Relaxed structures from a DFT study of these cases:
- H2O adsorbed on a full inhibitor layer of trichloro(propyl)silane (bound by Si(nPr)Cl3 → SiC3H7Cl2* + Cl*; 2.0 per nm²) on bare Cu(111)
- the reaction C3H7Cl2Si* + H2O → C3H8Cl2Si + OH* at a full inhibitor layer of trichloro(propyl)silane (bound by Si(nPr)Cl3 → SiC3H7Cl2* + Cl*; 2.0 per nm²) on bare Cu(111)

They can include metastable forms and reference structures, such as a clean host or a free molecule. Learned potentials proposed many of the starting structures, and made any amorphous part.

A slab (9 C, 9 Cl, 108 Cu, 23 H, 1 O and 3 Si atoms), relaxed in r2SCAN+rVV10 with the first 54 atoms held:
153
Lattice="13.0813 0 0 -6.5407 11.3288 0 0 0 27.5" pbc="T T F"
Cu 2.907 0 6
Cu 7.267 0 6
Cu 11.628 0 6
Cu 0.727 1.259 6
Cu 5.087 1.259 6
Cu 9.448 1.259 6
Cu -1.454 2.518 6
Cu 2.907 2.518 6
Cu 7.267 2.518 6
Cu 0.727 3.776 6
Cu 5.087 3.776 6
Cu 9.448 3.776 6
Cu -1.454 5.035 6
Cu 2.907 5.035 6
Cu 7.267 5.035 6
Cu -3.634 6.294 6
Cu 0.727 6.294 6
Cu 5.087 6.294 6
Cu -1.454 7.553 6
Cu 2.907 7.553 6
Cu 7.267 7.553 6
Cu -3.634 8.811 6
Cu 0.727 8.811 6
Cu 5.087 8.811 6
Cu -5.814 10.07 6
Cu -1.453 10.07 6
Cu 2.907 10.07 6
Cu 1.454 0 8.055
Cu 5.814 0 8.055
Cu 10.174 0 8.055
Cu -0.727 1.259 8.055
Cu 3.634 1.259 8.055
Cu 7.994 1.259 8.055
Cu 1.454 2.518 8.055
Cu 5.814 2.518 8.055
Cu 10.174 2.518 8.055
Cu -0.727 3.776 8.055
Cu 3.634 3.776 8.055
Cu 7.994 3.776 8.055
Cu -2.907 5.035 8.055
Cu 1.454 5.035 8.055
Cu 5.814 5.035 8.055
Cu -0.727 6.294 8.055
Cu 3.634 6.294 8.055
Cu 7.994 6.294 8.055
Cu -2.907 7.553 8.055
Cu 1.454 7.553 8.055
Cu 5.814 7.553 8.055
Cu -5.087 8.811 8.055
Cu -0.727 8.811 8.055
Cu 3.634 8.811 8.055
Cu -2.907 10.07 8.055
Cu 1.454 10.07 8.055
Cu 5.814 10.07 8.055
Cu 8.714 -0.001 10.096
Cu 2.172 1.246 10.068
Cu 6.526 1.258 10.093
Cu 10.894 1.251 10.093
Cu -0.021 2.51 10.095
Cu 4.366 2.506 10.118
Cu 8.705 2.486 10.102
Cu -2.168 3.755 10.098
Cu 2.168 3.776 10.101
Cu 6.529 3.756 10.112
Cu 0 5.039 10.079
Cu 4.356 5.024 10.093
Cu 8.72 5.036 10.089
Cu -2.191 6.286 10.133
Cu 2.168 6.265 10.116
Cu 6.526 6.3 10.113
Cu -0.012 7.53 10.12
Cu 4.37 7.534 10.114
Cu -2.186 8.798 10.094
Cu 2.173 8.798 10.069
Cu 6.533 8.809 10.092
Cu -4.368 10.036 10.11
Cu -0.015 10.067 10.102
Cu 4.366 10.054 10.109
Cu -2.168 11.311 10.111
Cu 6.531 11.304 10.11
Cu 8.717 7.534 10.154
Cu 2.897 0.013 12.072
Cu 0.744 1.258 12.083
Cu 2.875 2.489 12.088
Cu 5.082 3.739 12.147
Cu 0.693 3.764 12.14
Cu 9.446 3.753 12.051
Cu -1.434 5 12.125
Cu 2.877 5.011 12.149
Cu 7.269 5.036 12.076
Cu -1.436 7.53 12.145
Cu 2.886 7.559 12.078
Cu 0.747 8.822 12.099
Cu 2.875 10.039 12.085
Cu 5.09 11.292 12.121
Cu 7.255 0.009 12.153
Cu 5.066 1.244 12.196
Cu 9.426 1.224 12.155
Cu -1.448 2.516 12.182
Cu 7.269 2.514 12.179
Cu 9.435 6.233 12.206
Cu 0.725 6.299 12.201
Cu 5.095 6.291 12.171
Cu 7.235 7.579 12.201
Cu -3.642 8.803 12.16
Cu 5.064 8.796 12.183
Cu -5.808 10.067 12.178
Cu -1.435 10.069 12.152
Cl 10.913 1.143 14.004
Cl 4.344 4.992 14.012
Cl -2.193 8.842 14.083
Si 6.924 0.913 14.242
Si 0.404 4.294 14.331
O 9.56 6.077 14.293
Si 6.698 8.599 14.252
H -2.963 5.335 14.594
H -3.028 6.875 14.555
Cl 7.594 2.917 14.72
Cl -5.624 10.586 14.697
Cl 0.912 6.337 14.78
Cl 4.624 8.821 14.782
H 1.438 9.337 14.802
Cl 4.887 1.057 14.873
H 2.499 3.153 14.854
H 7.081 5.706 15.081
H 1.089 2.235 15.357
C 1.544 3.235 15.385
Cl -1.404 4.145 15.458
H 8.833 0.218 15.56
C 1.225 11.311 15.637
H 8.446 7.79 15.738
H -0.048 9.562 15.703
C 1.019 9.802 15.707
C 7.354 7.727 15.778
C 6.893 6.29 15.987
H 5.81 6.276 16.141
H 7.401 0.464 16.554
H 7.04 8.363 16.615
C 1.772 3.686 16.827
H 2.192 4.696 16.828
C 1.677 9.208 16.947
H 8.672 5.579 17
H 1.566 8.123 16.977
H 2.744 9.44 16.972
H 3.7 2.736 17.101
C 7.593 5.634 17.17
H 0.813 3.745 17.35
H 7.227 4.618 17.331
H 2.333 1.718 17.553
C 2.713 2.743 17.568
H 1.226 9.618 17.854
H 7.429 6.204 18.088
H 2.832 3.044 18.61

A slab (9 C, 9 Cl, 108 Cu, 23 H, 1 O and 3 Si atoms), relaxed in r2SCAN+rVV10 with the first 54 atoms held:
153
Lattice="13.0813 0 0 -6.5407 11.3288 0 0 0 27.5" pbc="T T F"
Cu 2.907 0 6
Cu 7.267 0 6
Cu 11.628 0 6
Cu 0.727 1.259 6
Cu 5.087 1.259 6
Cu 9.448 1.259 6
Cu -1.454 2.518 6
Cu 2.907 2.518 6
Cu 7.267 2.518 6
Cu 0.727 3.776 6
Cu 5.087 3.776 6
Cu 9.448 3.776 6
Cu -1.454 5.035 6
Cu 2.907 5.035 6
Cu 7.267 5.035 6
Cu -3.634 6.294 6
Cu 0.727 6.294 6
Cu 5.087 6.294 6
Cu -1.454 7.553 6
Cu 2.907 7.553 6
Cu 7.267 7.553 6
Cu -3.634 8.811 6
Cu 0.727 8.811 6
Cu 5.087 8.811 6
Cu -5.814 10.07 6
Cu -1.453 10.07 6
Cu 2.907 10.07 6
Cu 1.454 0 8.055
Cu 5.814 0 8.055
Cu 10.174 0 8.055
Cu -0.727 1.259 8.055
Cu 3.634 1.259 8.055
Cu 7.994 1.259 8.055
Cu 1.454 2.518 8.055
Cu 5.814 2.518 8.055
Cu 10.174 2.518 8.055
Cu -0.727 3.776 8.055
Cu 3.634 3.776 8.055
Cu 7.994 3.776 8.055
Cu -2.907 5.035 8.055
Cu 1.454 5.035 8.055
Cu 5.814 5.035 8.055
Cu -0.727 6.294 8.055
Cu 3.634 6.294 8.055
Cu 7.994 6.294 8.055
Cu -2.907 7.553 8.055
Cu 1.454 7.553 8.055
Cu 5.814 7.553 8.055
Cu -5.087 8.811 8.055
Cu -0.727 8.811 8.055
Cu 3.634 8.811 8.055
Cu -2.907 10.07 8.055
Cu 1.454 10.07 8.055
Cu 5.814 10.07 8.055
Cu 8.714 0 10.096
Cu 2.172 1.245 10.067
Cu 6.526 1.258 10.093
Cu 10.895 1.251 10.094
Cu -0.02 2.511 10.095
Cu 4.365 2.506 10.117
Cu 8.706 2.486 10.101
Cu -2.168 3.755 10.097
Cu 2.168 3.776 10.1
Cu 6.53 3.755 10.112
Cu 0 5.038 10.081
Cu 4.357 5.025 10.092
Cu 8.72 5.036 10.089
Cu -2.193 6.288 10.13
Cu 2.168 6.266 10.114
Cu 6.527 6.299 10.112
Cu -0.012 7.53 10.119
Cu 4.371 7.534 10.113
Cu -2.186 8.799 10.093
Cu 2.173 8.799 10.068
Cu 6.533 8.809 10.097
Cu -4.369 10.036 10.111
Cu -0.015 10.068 10.102
Cu 4.367 10.055 10.108
Cu -2.169 11.311 10.111
Cu 6.531 11.304 10.111
Cu 8.716 7.534 10.157
Cu 2.898 0.013 12.073
Cu 0.744 1.26 12.084
Cu 2.875 2.489 12.087
Cu 5.083 3.737 12.143
Cu 0.694 3.764 12.145
Cu 9.446 3.752 12.051
Cu -1.439 5.003 12.116
Cu 2.878 5.011 12.146
Cu 7.271 5.034 12.077
Cu -1.435 7.531 12.143
Cu 2.885 7.559 12.076
Cu 0.747 8.823 12.097
Cu 2.874 10.041 12.084
Cu 5.092 11.293 12.121
Cu 7.255 0.011 12.156
Cu 5.066 1.244 12.194
Cu 9.427 1.225 12.156
Cu -1.448 2.517 12.181
Cu 7.269 2.513 12.18
Cu 9.435 6.233 12.208
Cu 0.726 6.298 12.199
Cu 5.095 6.29 12.166
Cu 7.234 7.576 12.205
Cu -3.642 8.803 12.16
Cu 5.062 8.796 12.18
Cu -5.806 10.07 12.182
Cu -1.435 10.07 12.151
Cl 10.914 1.147 14.005
Cl 4.35 4.987 14.006
Cl -2.187 8.837 14.082
Si 6.92 0.92 14.244
Si 0.467 4.284 14.34
O -3.504 6.069 14.293
Si 6.695 8.554 14.264
H -2.953 5.32 14.587
H -3 6.86 14.554
Cl 7.572 2.925 14.736
Cl -5.627 10.546 14.696
Cl 0.939 6.349 14.758
Cl 4.615 8.825 14.757
H 1.497 9.358 14.78
Cl 4.88 1.046 14.874
H 2.547 3.118 14.877
H 6.878 5.714 15.066
C 1.612 3.266 15.428
H 1.128 2.28 15.484
Cl -1.35 4.144 15.454
H 8.83 0.248 15.572
C 1.227 11.316 15.635
H 8.456 7.834 15.719
H -0.005 9.536 15.666
C 1.056 9.801 15.685
C 7.374 7.697 15.792
C 7.006 6.227 16.024
H 4.89 6.532 16.437
H 7.851 5.728 16.507
H 7.384 0.448 16.555
H 7.047 8.321 16.633
H 2.367 4.798 16.737
C 1.899 3.813 16.826
C 5.76 6.048 16.883
H 1.636 8.121 16.939
C 1.714 9.209 16.926
H 5.525 4.989 17.006
H 2.773 9.473 16.97
H 3.774 2.767 17.11
H 0.958 3.962 17.365
C 2.814 2.887 17.618
H 2.371 1.894 17.726
H 1.239 9.593 17.832
H 5.912 6.48 17.875
H 3.006 3.282 18.618

A slab (9 C, 9 Cl, 108 Cu, 21 H and 3 Si atoms), relaxed in r2SCAN+rVV10 with the first 54 atoms held:
150
Lattice="13.0813 0 0 -6.5407 11.3288 0 0 0 27.5" pbc="T T F"
Cu 2.907 0 6
Cu 7.267 0 6
Cu 11.628 0 6
Cu 0.727 1.259 6
Cu 5.087 1.259 6
Cu 9.448 1.259 6
Cu -1.454 2.518 6
Cu 2.907 2.518 6
Cu 7.267 2.518 6
Cu 0.727 3.776 6
Cu 5.087 3.776 6
Cu 9.448 3.776 6
Cu -1.454 5.035 6
Cu 2.907 5.035 6
Cu 7.267 5.035 6
Cu -3.634 6.294 6
Cu 0.727 6.294 6
Cu 5.087 6.294 6
Cu -1.454 7.553 6
Cu 2.907 7.553 6
Cu 7.267 7.553 6
Cu -3.634 8.811 6
Cu 0.727 8.811 6
Cu 5.087 8.811 6
Cu -5.814 10.07 6
Cu -1.453 10.07 6
Cu 2.907 10.07 6
Cu 1.454 0 8.055
Cu 5.814 0 8.055
Cu 10.174 0 8.055
Cu -0.727 1.259 8.055
Cu 3.634 1.259 8.055
Cu 7.994 1.259 8.055
Cu 1.454 2.518 8.055
Cu 5.814 2.518 8.055
Cu 10.174 2.518 8.055
Cu -0.727 3.776 8.055
Cu 3.634 3.776 8.055
Cu 7.994 3.776 8.055
Cu -2.907 5.035 8.055
Cu 1.454 5.035 8.055
Cu 5.814 5.035 8.055
Cu -0.727 6.294 8.055
Cu 3.634 6.294 8.055
Cu 7.994 6.294 8.055
Cu -2.907 7.553 8.055
Cu 1.454 7.553 8.055
Cu 5.814 7.553 8.055
Cu -5.087 8.811 8.055
Cu -0.727 8.811 8.055
Cu 3.634 8.811 8.055
Cu -2.907 10.07 8.055
Cu 1.454 10.07 8.055
Cu 5.814 10.07 8.055
Cu 2.176 1.247 10.071
Cu 10.895 1.247 10.093
Cu 6.529 1.26 10.096
Cu -0.019 2.51 10.093
Cu 4.365 2.506 10.121
Cu 8.709 2.487 10.113
Cu -2.17 3.756 10.108
Cu 2.169 3.777 10.11
Cu 6.529 3.757 10.12
Cu -0.01 5.036 10.093
Cu 4.356 5.023 10.096
Cu 8.714 5.023 10.07
Cu -2.175 6.281 10.115
Cu 2.172 6.262 10.118
Cu 6.524 6.297 10.108
Cu -0.008 7.53 10.121
Cu 4.373 7.534 10.117
Cu 8.715 7.555 10.1
Cu -2.185 8.799 10.095
Cu 2.173 8.798 10.072
Cu 6.528 8.812 10.091
Cu -4.368 10.042 10.112
Cu -0.015 10.065 10.103
Cu 4.365 10.056 10.116
Cu -2.165 11.31 10.114
Cu 2.175 11.327 10.096
Cu 6.529 11.307 10.114
Cu 2.896 0.007 12.077
Cu 7.258 0 12.141
Cu 0.746 1.256 12.084
Cu 2.872 2.491 12.104
Cu 5.088 3.735 12.149
Cu 9.428 3.782 12.07
Cu 7.285 5.05 12.092
Cu 9.419 6.269 12.087
Cu -1.441 7.512 12.143
Cu 2.89 7.557 12.083
Cu 0.751 8.811 12.103
Cu 2.879 10.037 12.092
Cu 5.088 11.29 12.139
Cu 5.065 1.238 12.188
Cu 9.428 1.229 12.156
Cu -1.444 2.504 12.162
Cu 7.269 2.517 12.189
Cu 0.698 3.768 12.151
Cu -1.469 5.011 12.176
Cu 2.885 5.006 12.165
Cu 0.734 6.288 12.196
Cu 5.101 6.29 12.167
Cu 7.258 7.57 12.165
Cu -3.647 8.787 12.163
Cu 5.068 8.794 12.192
Cu -5.81 10.062 12.177
Cu -1.436 10.06 12.164
Cl 10.905 1.201 14.023
Cl 4.393 4.991 14.013
Cl -2.156 8.738 14.019
Si 6.913 0.832 14.239
Si 0.016 4.486 14.232
Si 6.893 8.565 14.231
Cl 7.528 2.847 14.707
Cl -2.033 4.943 14.743
H 1.605 9.322 14.75
Cl -5.552 10.586 14.707
H 2.178 2.311 14.843
H 7.998 5.698 14.824
Cl 0.95 6.323 14.814
Cl 4.872 0.945 14.856
Cl 4.846 8.666 14.85
H -0.219 2.451 15.532
H 8.826 0.233 15.588
C 0.443 3.319 15.634
C 7.737 7.668 15.644
H -4.281 7.923 15.576
H 0.094 9.409 15.634
C 1.235 11.25 15.634
C 1.897 2.874 15.744
H 6.495 5.896 15.702
C 7.557 6.157 15.72
C 1.14 9.729 15.66
H 2.558 3.746 15.772
H 0.133 3.847 16.545
H 7.359 0.35 16.555
H 7.353 8.15 16.552
H 1.807 8.065 16.894
C 1.828 9.156 16.893
H 2.872 9.474 16.938
H 1.496 1.125 16.964
C 2.125 2.018 16.984
H 8.116 4.496 17.01
C 8.21 5.583 16.973
H 9.273 5.831 17.006
H 3.165 1.697 17.06
H 1.335 9.503 17.805
H 1.878 2.579 17.889
H 7.743 5.993 17.871

A slab (6 C, 7 Cl, 108 Cu, 15 H, 1 O and 2 Si atoms), relaxed in r2SCAN+rVV10 with the first 54 atoms held:
139
Lattice="13.0813 0 0 -6.5407 11.3288 0 0 0 27.5" pbc="T T F"
Cu 2.907 0 6
Cu 7.267 0 6
Cu 11.628 0 6
Cu 0.727 1.259 6
Cu 5.087 1.259 6
Cu 9.448 1.259 6
Cu -1.454 2.518 6
Cu 2.907 2.518 6
Cu 7.267 2.518 6
Cu 0.727 3.776 6
Cu 5.087 3.776 6
Cu 9.448 3.776 6
Cu -1.454 5.035 6
Cu 2.907 5.035 6
Cu 7.267 5.035 6
Cu -3.634 6.294 6
Cu 0.727 6.294 6
Cu 5.087 6.294 6
Cu -1.454 7.553 6
Cu 2.907 7.553 6
Cu 7.267 7.553 6
Cu -3.634 8.811 6
Cu 0.727 8.811 6
Cu 5.087 8.811 6
Cu -5.814 10.07 6
Cu -1.453 10.07 6
Cu 2.907 10.07 6
Cu 1.454 0 8.055
Cu 5.814 0 8.055
Cu 10.174 0 8.055
Cu -0.727 1.259 8.055
Cu 3.634 1.259 8.055
Cu 7.994 1.259 8.055
Cu 1.454 2.518 8.055
Cu 5.814 2.518 8.055
Cu 10.174 2.518 8.055
Cu -0.727 3.776 8.055
Cu 3.634 3.776 8.055
Cu 7.994 3.776 8.055
Cu -2.907 5.035 8.055
Cu 1.454 5.035 8.055
Cu 5.814 5.035 8.055
Cu -0.727 6.294 8.055
Cu 3.634 6.294 8.055
Cu 7.994 6.294 8.055
Cu -2.907 7.553 8.055
Cu 1.454 7.553 8.055
Cu 5.814 7.553 8.055
Cu -5.087 8.811 8.055
Cu -0.727 8.811 8.055
Cu 3.634 8.811 8.055
Cu -2.907 10.07 8.055
Cu 1.454 10.07 8.055
Cu 5.814 10.07 8.055
Cu 2.172 1.248 10.069
Cu 10.895 1.247 10.106
Cu 6.519 1.252 10.09
Cu -0.011 2.515 10.098
Cu 4.363 2.502 10.121
Cu 8.708 2.484 10.101
Cu -2.162 3.759 10.103
Cu 2.176 3.777 10.111
Cu 6.536 3.761 10.136
Cu -0.002 5.04 10.087
Cu 4.358 5.023 10.093
Cu 8.712 5.028 10.087
Cu -2.184 6.278 10.136
Cu 2.175 6.268 10.127
Cu 6.53 6.281 10.118
Cu -0.005 7.53 10.12
Cu 4.362 7.531 10.093
Cu 8.718 7.542 10.118
Cu -2.186 8.795 10.094
Cu 2.174 8.8 10.072
Cu 6.541 8.785 10.106
Cu -4.362 10.046 10.092
Cu -0.017 10.063 10.109
Cu 4.356 10.077 10.092
Cu -2.175 11.306 10.124
Cu 2.171 11.325 10.097
Cu 6.516 11.324 10.09
Cu 9.458 3.738 12.047
Cu 2.867 0.009 12.096
Cu 0.739 1.242 12.097
Cu 2.858 2.485 12.108
Cu 5.057 3.724 12.148
Cu 0.708 3.771 12.15
Cu 7.24 4.953 12.135
Cu -3.566 6.264 12.138
Cu 5.048 6.333 12.143
Cu -1.416 7.538 12.149
Cu 2.895 7.576 12.1
Cu 0.758 8.818 12.106
Cu 5.061 8.819 12.11
Cu -3.667 8.851 12.143
Cu 2.893 10.035 12.101
Cu 7.249 10.086 12.107
Cu 5.05 1.233 12.194
Cu 9.435 1.212 12.158
Cu -1.432 2.494 12.163
Cu 7.267 2.472 12.173
Cu -1.433 5.001 12.177
Cu 2.885 5.003 12.174
Cu 0.745 6.294 12.202
Cu 7.208 7.635 12.181
Cu -1.437 10.063 12.173
Cu 0.719 11.323 12.152
Cu 5.1 11.277 12.17
O 7.987 6.281 13.419
Cl 10.917 1.208 14.038
Cl 4.482 5.055 14.014
Cl -2.267 8.711 14.015
Si 6.972 0.945 14.228
Si 0.023 4.536 14.222
H 8.001 6.258 14.382
H 2.112 2.278 14.716
Cl 7.614 2.954 14.719
Cl 4.926 1.06 14.831
Cl -2.023 4.974 14.756
Cl 0.974 6.348 14.837
H 1.444 9.38 14.757
H -0.268 2.504 15.496
C 7.79 0.01 15.631
H 8.858 0.249 15.576
C 0.446 3.329 15.593
C 1.871 2.793 15.658
H 2.585 3.617 15.744
H -0.021 9.587 15.696
C 1.046 9.829 15.678
H 7.409 0.481 16.546
H 0.191 3.857 16.521
H 1.367 0.971 16.719
C 2.039 1.826 16.824
H 3.059 1.446 16.89
H 1.621 8.135 16.918
C 1.742 9.218 16.889
H 2.812 9.439 16.872
H 1.803 2.318 17.77
H 1.332 9.627 17.816

A molecule (3 C, 2 Cl, 8 H and 1 Si atoms), relaxed in r2SCAN+rVV10:
14
pbc="F F F"
Si -0.383 1.666 -1.291
C 0.413 -1.567 1.319
C -0.096 -0.822 0.093
C 0.207 0.678 0.159
H -0.048 -1.181 2.231
H 1.494 -1.457 1.423
H 0.189 -2.633 1.256
H 0.356 -1.244 -0.809
H -1.175 -0.969 -0.007
H 1.288 0.844 0.247
H -0.244 1.118 1.056
Cl -2.419 1.494 -1.474
Cl 0.487 0.969 -3.014
H -0.068 3.104 -1.188

A slab (6 C, 7 Cl, 108 Cu, 15 H, 1 O and 2 Si atoms), relaxed in r2SCAN+rVV10 with the first 54 atoms held:
139
Lattice="13.0813 0 0 -6.5407 11.3288 0 0 0 27.5" pbc="T T F"
Cu 2.907 0 6
Cu 7.267 0 6
Cu 11.628 0 6
Cu 0.727 1.259 6
Cu 5.087 1.259 6
Cu 9.448 1.259 6
Cu -1.454 2.518 6
Cu 2.907 2.518 6
Cu 7.267 2.518 6
Cu 0.727 3.776 6
Cu 5.087 3.776 6
Cu 9.448 3.776 6
Cu -1.454 5.035 6
Cu 2.907 5.035 6
Cu 7.267 5.035 6
Cu -3.634 6.294 6
Cu 0.727 6.294 6
Cu 5.087 6.294 6
Cu -1.454 7.552 6
Cu 2.907 7.552 6
Cu 7.267 7.552 6
Cu -3.634 8.811 6
Cu 0.727 8.811 6
Cu 5.087 8.811 6
Cu -5.814 10.07 6
Cu -1.454 10.07 6
Cu 2.907 10.07 6
Cu 1.454 0 8.056
Cu 5.814 0 8.056
Cu 10.174 0 8.056
Cu -0.727 1.259 8.056
Cu 3.634 1.259 8.056
Cu 7.994 1.259 8.056
Cu 1.454 2.518 8.056
Cu 5.814 2.518 8.056
Cu 10.174 2.518 8.056
Cu -0.727 3.776 8.056
Cu 3.634 3.776 8.056
Cu 7.994 3.776 8.056
Cu -2.907 5.035 8.056
Cu 1.454 5.035 8.056
Cu 5.814 5.035 8.056
Cu -0.727 6.294 8.056
Cu 3.634 6.294 8.056
Cu 7.994 6.294 8.056
Cu -2.907 7.552 8.056
Cu 1.454 7.552 8.056
Cu 5.814 7.552 8.056
Cu -5.087 8.811 8.056
Cu -0.727 8.811 8.056
Cu 3.634 8.811 8.056
Cu -2.907 10.07 8.056
Cu 1.454 10.07 8.056
Cu 5.814 10.07 8.056
Cu 2.171 1.248 10.071
Cu 10.893 1.247 10.105
Cu 6.518 1.253 10.088
Cu -0.012 2.515 10.098
Cu 4.362 2.502 10.122
Cu 8.707 2.484 10.103
Cu -2.164 3.758 10.104
Cu 2.175 3.778 10.112
Cu 6.535 3.762 10.138
Cu -0.003 5.04 10.087
Cu 4.357 5.023 10.094
Cu 8.711 5.029 10.088
Cu -2.185 6.279 10.137
Cu 2.174 6.268 10.128
Cu 6.529 6.281 10.119
Cu -0.007 7.529 10.121
Cu 4.361 7.531 10.094
Cu 8.717 7.542 10.118
Cu -2.187 8.795 10.095
Cu 2.172 8.801 10.073
Cu 6.54 8.785 10.107
Cu -4.363 10.047 10.092
Cu -0.018 10.063 10.109
Cu 4.355 10.077 10.092
Cu -2.176 11.307 10.125
Cu 2.17 11.325 10.098
Cu 6.515 11.324 10.091
Cu 9.456 3.737 12.048
Cu 2.867 0.01 12.098
Cu 0.739 1.242 12.098
Cu 2.859 2.484 12.111
Cu 5.056 3.723 12.15
Cu 7.239 4.951 12.137
Cu -3.567 6.264 12.14
Cu 5.048 6.332 12.143
Cu -1.416 7.538 12.15
Cu 2.894 7.576 12.102
Cu 0.756 8.819 12.108
Cu 5.059 8.818 12.112
Cu -3.669 8.851 12.142
Cu 2.892 10.036 12.102
Cu 7.248 10.085 12.107
Cu 0.717 11.323 12.149
Cu 5.053 1.232 12.195
Cu 9.435 1.212 12.159
Cu -1.432 2.493 12.162
Cu 7.265 2.47 12.176
Cu 0.707 3.771 12.15
Cu -1.434 5.001 12.178
Cu 2.884 5.003 12.176
Cu 0.743 6.293 12.201
Cu 7.207 7.634 12.182
Cu -1.439 10.062 12.175
Cu 5.099 11.276 12.171
O 7.985 6.279 13.42
Cl 10.923 1.208 14.038
Cl 4.483 5.057 14.013
Cl -2.273 8.707 14.013
Si 6.959 0.937 14.228
Si 0.028 4.53 14.225
H 7.997 6.257 14.383
H 2.182 2.353 14.742
Cl 7.604 2.943 14.725
H 1.344 9.347 14.749
Cl 4.92 1.039 14.849
Cl -2.021 4.963 14.754
Cl 0.979 6.342 14.839
H 8.869 0.197 15.516
H -0.226 2.476 15.476
C 0.456 3.325 15.595
C 1.257 11.32 15.611
C 1.899 2.842 15.685
C 1.007 9.818 15.684
H 2.577 3.693 15.8
H -0.065 9.613 15.756
H 7.463 0.482 16.534
H 0.164 3.835 16.522
H 1.454 0.98 16.703
C 2.079 1.866 16.842
H 2.821 9.347 16.774
H 3.115 1.539 16.933
H 1.556 8.124 16.933
C 1.742 9.195 16.865
H 1.789 2.331 17.787
H 1.42 9.653 17.803
